Relaxed crystal structures

AsS3 (I213), relaxed in r2SCAN+rVV10:
{"group": "I2_13", "cell": {"a": 10.85}, "sites": [["As", "8a", 0.0564, 0.0564, 0.0564], ["S", "24c", 0.2126, 0.9615, 0.1655]]}

As2S9 (P321), relaxed in r2SCAN+rVV10:
{"group": "P321", "cell": {"a": 10.585, "c": 4.774}, "sites": [["As", "2d", "1/3", "2/3", -0.0098], ["S", "6g", 0.4332, 0.5576, 0.2467], ["S", "3e", 0.6218, 0, 0]]}

As2S9 (I213), relaxed in rev-vdW-DF2:
{"group": "I2_13", "cell": {"a": 15.797}, "sites": [["As", "8a", 0.1485, 0.1485, 0.1485], ["S", "24c", 0.1977, 0.1044, 0.2781], ["S", "12b", 0.2714, 0, 0.25]]}

As2S9 (R32), relaxed in r2SCAN+rVV10:
{"group": "R32", "cell": {"a": 8.544, "c": 19.971}, "sites": [["As", "6c", 0, 0, 0.3535], ["S", "18f", 0.3591, 0.4482, 0.0749], ["S", "9d", 0.7431, 0, 0]]}
